Relaxed surfaces of LaGeSb (Cmcm)

Miller indices refer to the conventional cell with roughly a = 4.4 Å, b = 17.6 Å, c = 4.2 Å. A slab's termination, or an adsorbate's site, needn't be the most stable one. Unless it was free, the lattice is the bulk crystal's, which may come from another functional.

A (130) slab (6 Ge, 6 La and 6 Sb atoms), relaxed in RPBE:
18
Lattice="4.2092 0 0 0 11.194 0 0 0 24.6526" pbc="T T F"
Sb 1.052 0.696 7.686
La 1.052 4.087 8.32
Ge 1.052 7.312 8.27
Ge 3.157 6.176 9.355
La 3.157 9.532 9.414
Sb 3.157 1.716 9.512
Sb 1.052 3.257 11.47
La 1.052 6.716 11.706
Ge 1.052 10.085 11.811
Ge 3.157 8.873 12.842
La 3.157 1.048 12.946
Sb 3.157 4.507 13.182
Sb 1.052 6.047 15.141
La 1.052 9.425 15.239
Ge 1.052 1.588 15.297
La 3.157 3.677 16.332
Ge 3.157 0.451 16.383
Sb 3.157 7.067 16.967

A (130) slab with O added as an adsorbate (12 Ge, 12 La, 1 O and 12 Sb atoms), relaxed in RPBE with the first 24 atoms held:
37
Lattice="8.4184 0 0 0 11.194 0 0 0 24.6526" pbc="T T F"
Sb 1.052 0.696 6.436
Sb 5.261 0.696 6.436
Ge 1.052 7.312 7.02
Ge 5.261 7.312 7.02
La 1.052 4.087 7.07
La 5.261 4.087 7.07
Ge 3.157 6.176 8.105
Ge 7.366 6.176 8.105
La 3.157 9.532 8.164
La 7.366 9.532 8.164
Sb 3.157 1.716 8.262
Sb 7.366 1.716 8.262
Sb 1.052 3.257 10.22
Sb 5.261 3.257 10.22
La 1.052 6.716 10.456
La 5.261 6.716 10.456
Ge 1.052 10.085 10.561
Ge 5.261 10.085 10.561
Ge 3.157 8.873 11.592
Ge 7.366 8.873 11.592
La 3.157 1.048 11.696
La 7.366 1.048 11.696
Sb 3.157 4.507 11.932
Sb 7.366 4.507 11.932
Sb 5.263 6.116 13.845
Ge 5.262 1.491 13.938
La 1.051 9.398 13.947
Sb 1.053 6.021 13.969
La 5.262 9.438 13.959
Ge 1.05 1.595 14.119
Ge 3.147 0.353 15.005
Ge 7.374 0.351 15.009
La 3.429 3.669 15.424
La 7.089 3.669 15.431
Sb 3.18 7.142 15.65
Sb 7.345 7.137 15.653
O 5.256 3.669 16.52

A (130) slab (12 Ge, 12 La and 12 Sb atoms), relaxed in RPBE with the first 24 atoms held:
36
Lattice="8.4184 0 0 0 11.194 0 0 0 24.6526" pbc="T T F"
Sb 1.052 0.696 6.436
Sb 5.261 0.696 6.436
Ge 1.052 7.312 7.02
Ge 5.261 7.312 7.02
La 1.052 4.087 7.07
La 5.261 4.087 7.07
Ge 3.157 6.176 8.105
Ge 7.366 6.176 8.105
La 3.157 9.532 8.164
La 7.366 9.532 8.164
Sb 3.157 1.716 8.262
Sb 7.366 1.716 8.262
Sb 1.052 3.257 10.22
Sb 5.261 3.257 10.22
La 1.052 6.716 10.456
La 5.261 6.716 10.456
Ge 1.052 10.085 10.561
Ge 5.261 10.085 10.561
Ge 3.157 8.873 11.592
Ge 7.366 8.873 11.592
La 3.157 1.048 11.696
La 7.366 1.048 11.696
Sb 3.157 4.507 11.932
Sb 7.366 4.507 11.932
Sb 1.046 6.067 13.905
Sb 5.257 6.065 13.908
Ge 1.05 1.6 14.036
Ge 5.259 1.594 14.036
La 1.051 9.443 13.98
La 5.26 9.439 13.982
Ge 3.153 0.464 15.125
Ge 7.366 0.464 15.126
La 3.151 3.675 15.088
La 7.362 3.674 15.088
Sb 3.151 7.067 15.729
Sb 7.363 7.067 15.73

A (130) slab with CO added as an adsorbate (1 C, 12 Ge, 12 La, 1 O and 12 Sb atoms), relaxed in RPBE with the first 24 atoms held:
38
Lattice="8.4184 0 0 0 11.194 0 0 0 24.6526" pbc="T T F"
Sb 1.052 0.696 6.436
Sb 5.261 0.696 6.436
Ge 1.052 7.312 7.02
Ge 5.261 7.312 7.02
La 1.052 4.087 7.07
La 5.261 4.087 7.07
Ge 3.157 6.176 8.105
Ge 7.366 6.176 8.105
La 3.157 9.532 8.164
La 7.366 9.532 8.164
Sb 3.157 1.716 8.262
Sb 7.366 1.716 8.262
Sb 1.052 3.257 10.22
Sb 5.261 3.257 10.22
La 1.052 6.716 10.456
La 5.261 6.716 10.456
Ge 1.052 10.085 10.561
Ge 5.261 10.085 10.561
Ge 3.157 8.873 11.592
Ge 7.366 8.873 11.592
La 3.157 1.048 11.696
La 7.366 1.048 11.696
Sb 3.157 4.507 11.932
Sb 7.366 4.507 11.932
Sb 1.062 6.063 13.899
Sb 5.291 6.064 13.933
Ge 1.049 1.546 14.021
Ge 5.259 1.573 14.036
La 1.049 9.413 13.978
La 5.264 9.419 13.975
Ge 7.362 0.381 15.043
Ge 3.145 0.449 15.162
La 7.437 3.628 15.203
La 3.146 3.67 15.156
Sb 3.16 7.095 15.705
Sb 7.396 7.084 15.713
C 1.339 2.89 16.733
O 0.383 2.734 17.425

A (130) slab with CO added as an adsorbate (1 C, 12 Ge, 12 La, 1 O and 12 Sb atoms), relaxed in RPBE with the first 24 atoms held:
38
Lattice="8.4184 0 0 0 11.194 0 0 0 24.6526" pbc="T T F"
Sb 1.052 0.696 6.436
Sb 5.261 0.696 6.436
Ge 1.052 7.312 7.02
Ge 5.261 7.312 7.02
La 1.052 4.087 7.07
La 5.261 4.087 7.07
Ge 3.157 6.176 8.105
Ge 7.366 6.176 8.105
La 3.157 9.532 8.164
La 7.366 9.532 8.164
Sb 3.157 1.716 8.262
Sb 7.366 1.716 8.262
Sb 1.052 3.257 10.22
Sb 5.261 3.257 10.22
La 1.052 6.716 10.456
La 5.261 6.716 10.456
Ge 1.052 10.085 10.561
Ge 5.261 10.085 10.561
Ge 3.157 8.873 11.592
Ge 7.366 8.873 11.592
La 3.157 1.048 11.696
La 7.366 1.048 11.696
Sb 3.157 4.507 11.932
Sb 7.366 4.507 11.932
Sb 1.06 6.045 13.909
Sb 5.254 6.045 13.909
Ge 1.037 1.593 14.039
Ge 5.277 1.593 14.039
La 1.049 9.418 13.978
La 5.264 9.418 13.978
Ge 3.157 0.442 15.099
Ge 7.366 0.424 15.1
La 7.366 3.666 15.099
La 3.157 3.635 15.187
Sb 3.157 7.075 15.723
Sb 7.366 7.054 15.711
C 3.157 2.177 17.504
O 3.157 1.57 18.487

A (111) slab with O added as an adsorbate (6 Ge, 6 La, 1 O and 6 Sb atoms), relaxed in RPBE with the first 11 atoms held:
19
Lattice="6.1586 0 0 -1.6408 9.066 0 0 0 24.7363" pbc="T T F"
Sb 5.527 2.2 6.742
Ge 4.263 8.779 7.555
La 2.574 1.074 7.785
La -0.488 6.325 8.678
Ge 2.443 7.403 8.663
Sb 4.311 3.384 9.481
Sb 1.147 3.437 9.644
Ge 1.136 8.701 10.567
La 5.85 0.588 10.707
La 2.76 5.874 11.529
Ge -0.326 6.827 11.669
Sb 1.304 3.062 12.6
Sb 4.263 3.086 12.787
Ge 4.338 8.117 13.385
La 2.817 0.087 13.654
La 0.087 5.483 14.572
O 1.288 7.355 15.079
Sb 3.264 4.168 15.477
Ge 3.199 6.939 15.501

A (111) slab with O added as an adsorbate (6 Ge, 6 La, 1 O and 6 Sb atoms), relaxed in RPBE with the first 11 atoms held:
19
Lattice="6.1586 0 0 -1.6408 9.066 0 0 0 24.7363" pbc="T T F"
Sb 5.527 2.2 6.742
Ge 4.263 8.779 7.555
La 2.574 1.074 7.785
La -0.488 6.325 8.678
Ge 2.443 7.403 8.663
Sb 4.311 3.384 9.481
Sb 1.147 3.437 9.644
Ge 1.136 8.701 10.567
La 5.85 0.588 10.707
La 2.76 5.874 11.529
Ge -0.326 6.827 11.669
Sb 1.275 3.079 12.628
Sb 4.258 3.105 12.848
Ge 4.357 8.144 13.482
La 2.882 0.085 13.703
La -0.139 5.636 14.598
Ge 2.707 6.691 14.693
O -0.359 7.971 14.794
Sb 3.133 4.207 15.518

A (111) slab (6 Ge, 6 La and 6 Sb atoms), relaxed in RPBE with the first 11 atoms held:
18
Lattice="6.1586 0 0 -1.6408 9.066 0 0 0 24.7363" pbc="T T F"
Sb 5.527 2.2 6.742
Ge 4.263 8.779 7.555
La 2.574 1.074 7.785
La -0.488 6.325 8.678
Ge 2.443 7.403 8.663
Sb 4.311 3.384 9.481
Sb 1.147 3.437 9.644
Ge 1.136 8.701 10.567
La 5.85 0.588 10.707
La 2.76 5.874 11.529
Ge -0.326 6.827 11.669
Sb 1.306 3.029 12.612
Sb 4.288 3.078 12.712
La 2.936 0.144 13.556
Ge 4.523 8.126 13.567
La -0.134 5.381 14.457
Ge 2.703 6.759 14.687
Sb 3.057 4.277 15.49

A (111) slab with CO added as an adsorbate (1 C, 6 Ge, 6 La, 1 O and 6 Sb atoms), relaxed in RPBE with the first 11 atoms held:
20
Lattice="6.1586 0 0 -1.6408 9.066 0 0 0 24.7363" pbc="T T F"
Sb 5.527 2.2 6.742
Ge 4.263 8.779 7.555
La 2.574 1.074 7.785
La -0.488 6.325 8.678
Ge 2.443 7.403 8.663
Sb 4.311 3.384 9.481
Sb 1.147 3.437 9.644
Ge 1.136 8.701 10.567
La 5.85 0.588 10.707
La 2.76 5.874 11.529
Ge -0.326 6.827 11.669
Sb 1.305 3.037 12.613
Sb 4.29 3.079 12.709
La 2.917 0.15 13.634
Ge 4.51 8.12 13.564
La -0.131 5.374 14.461
Ge 2.701 6.738 14.673
Sb 3.059 4.263 15.492
C 0.23 8.894 16.12
O -0.216 8.682 17.162

A (130) slab with N added as an adsorbate (12 Ge, 12 La, 1 N and 12 Sb atoms), relaxed in RPBE with the first 24 atoms held:
37
Lattice="8.4184 0 0 0 11.194 0 0 0 24.6526" pbc="T T F"
Sb 1.052 0.696 6.436
Sb 5.261 0.696 6.436
Ge 1.052 7.312 7.02
Ge 5.261 7.312 7.02
La 1.052 4.087 7.07
La 5.261 4.087 7.07
Ge 3.157 6.176 8.105
Ge 7.366 6.176 8.105
La 3.157 9.532 8.164
La 7.366 9.532 8.164
Sb 3.157 1.716 8.262
Sb 7.366 1.716 8.262
Sb 1.052 3.257 10.22
Sb 5.261 3.257 10.22
La 1.052 6.716 10.456
La 5.261 6.716 10.456
Ge 1.052 10.085 10.561
Ge 5.261 10.085 10.561
Ge 3.157 8.873 11.592
Ge 7.366 8.873 11.592
La 3.157 1.048 11.696
La 7.366 1.048 11.696
Sb 3.157 4.507 11.932
Sb 7.366 4.507 11.932
Sb 5.261 6.169 13.839
Sb 1.052 6.086 13.914
La 1.052 9.38 13.93
Ge 1.052 1.485 14.049
La 5.261 9.423 13.994
Ge 5.261 1.42 14.109
Ge 3.079 0.272 15.101
Ge 7.444 0.272 15.101
La 3.208 3.656 15.224
La 7.315 3.656 15.224
N 5.261 2.924 15.323
Sb 3.197 7.093 15.699
Sb 7.326 7.093 15.699

A (130) slab with N added as an adsorbate (12 Ge, 12 La, 1 N and 12 Sb atoms), relaxed in RPBE with the first 24 atoms held:
37
Lattice="8.4184 0 0 0 11.194 0 0 0 24.6526" pbc="T T F"
Sb 1.052 0.696 6.436
Sb 5.261 0.696 6.436
Ge 1.052 7.312 7.02
Ge 5.261 7.312 7.02
La 1.052 4.087 7.07
La 5.261 4.087 7.07
Ge 3.157 6.176 8.105
Ge 7.366 6.176 8.105
La 3.157 9.532 8.164
La 7.366 9.532 8.164
Sb 3.157 1.716 8.262
Sb 7.366 1.716 8.262
Sb 1.052 3.257 10.22
Sb 5.261 3.257 10.22
La 1.052 6.716 10.456
La 5.261 6.716 10.456
Ge 1.052 10.085 10.561
Ge 5.261 10.085 10.561
Ge 3.157 8.873 11.592
Ge 7.366 8.873 11.592
La 3.157 1.048 11.696
La 7.366 1.048 11.696
Sb 3.157 4.507 11.932
Sb 7.366 4.507 11.932
Ge 0.986 1.632 13.994
Ge 5.328 1.632 13.994
Sb 1.042 6.055 13.975
Sb 5.272 6.055 13.975
La 1.169 9.423 14.156
La 5.145 9.423 14.156
Ge 7.366 0.439 15.087
La 3.157 3.604 15.074
La 7.366 3.655 15.104
N 3.157 10.102 15.054
Ge 3.157 0.702 15.423
Sb 7.366 6.98 15.829
Sb 3.157 6.724 15.918

A (111) slab with N added as an adsorbate (6 Ge, 6 La, 1 N and 6 Sb atoms), relaxed in RPBE with the first 11 atoms held:
19
Lattice="6.1586 0 0 -1.6408 9.066 0 0 0 24.7363" pbc="T T F"
Sb 5.527 2.2 6.742
Ge 4.263 8.779 7.555
La 2.574 1.074 7.785
La -0.488 6.325 8.678
Ge 2.443 7.403 8.663
Sb 4.311 3.384 9.481
Sb 1.147 3.437 9.644
Ge 1.136 8.701 10.567
La 5.85 0.588 10.707
La 2.76 5.874 11.529
Ge -0.326 6.827 11.669
Sb 1.306 3.075 12.634
Sb 4.25 3.039 12.74
Ge 4.358 8.071 13.353
La 2.832 0.058 13.778
La 0.012 5.519 14.675
N 1.355 7.284 15.105
Sb 3.135 3.893 15.389
Ge 3.159 6.763 15.407
